Relaxed point defects in GeTe2 (I-42d)

Each is one defect in a periodic cell, named by the atoms that it adds and removes. Nearby atoms may have rearranged, and its site needn't be the most stable one. Unless it was free, the lattice is the bulk crystal's, which may come from another functional.

One Ge vacancy (Ge19Te40), relaxed in r2SCAN+rVV10:
59
Lattice="0 6.1469 10.747 -6.1469 18.4406 10.747 -12.2938 -6.1469 0" pbc="T T T"
Te -7.724 -1.533 1.341
Ge -12.428 -3.296 2.785
Te -10.799 -1.603 3.894
Te -7.606 1.536 3.873
Te -4.707 4.805 3.944
Ge -9.095 3.183 5.198
Ge -3.349 3.143 5.384
Ge -15.22 2.91 5.507
Te -10.771 1.7 6.454
Te -1.518 4.443 6.608
Te -7.537 4.729 6.592
Te -10.815 7.645 6.702
Te -4.871 1.531 6.753
Te -13.676 4.505 6.873
Te -4.521 7.617 6.944
Ge -9.389 0.091 7.947
Ge -9.19 6.108 8.034
Ge -15.349 6.118 8.053
Ge -2.838 6.063 8.131
Te -13.097 1.122 9.28
Te -10.703 4.483 9.395
Te -13.794 7.675 9.423
Te -7.598 7.678 9.362
Te -10.836 10.769 9.388
Te -4.653 10.765 9.437
Te -7.69 14.003 9.364
Te -7.945 1.619 9.507
Te -4.3 4.503 9.634
Ge -6.063 6.079 10.726
Ge -12.421 12.329 10.727
Ge -6.153 12.434 10.744
Ge -12.293 6.027 10.751
Te -13.89 4.358 11.965
Te -4.485 7.671 12.028
Te -7.752 10.815 11.982
Te -4.546 14.021 12.048
Te -10.719 7.624 12.062
Te -13.955 10.75 12.105
Te -10.766 13.828 12.055
Te -7.179 17.532 12.265
Te -17.32 13.146 12.394
Ge -6.098 9.295 13.274
Ge -12.326 9.17 13.396
Ge -12.315 15.353 13.465
Ge -6.034 15.56 13.564
Te -10.772 10.842 14.64
Te -13.787 7.496 14.753
Te -13.876 13.736 14.781
Te -7.621 13.897 14.762
Te -10.768 16.975 14.779
Te -7.988 19.894 14.908
Te -4.396 16.928 15.05
Ge -15.405 15.356 16.12
Ge -9.228 15.397 16.155
Te -13.867 16.939 17.499
Te -16.977 13.882 17.558
Te -7.674 16.931 17.565
Ge -9.299 18.544 18.818
Te -17.53 17.365 19.952
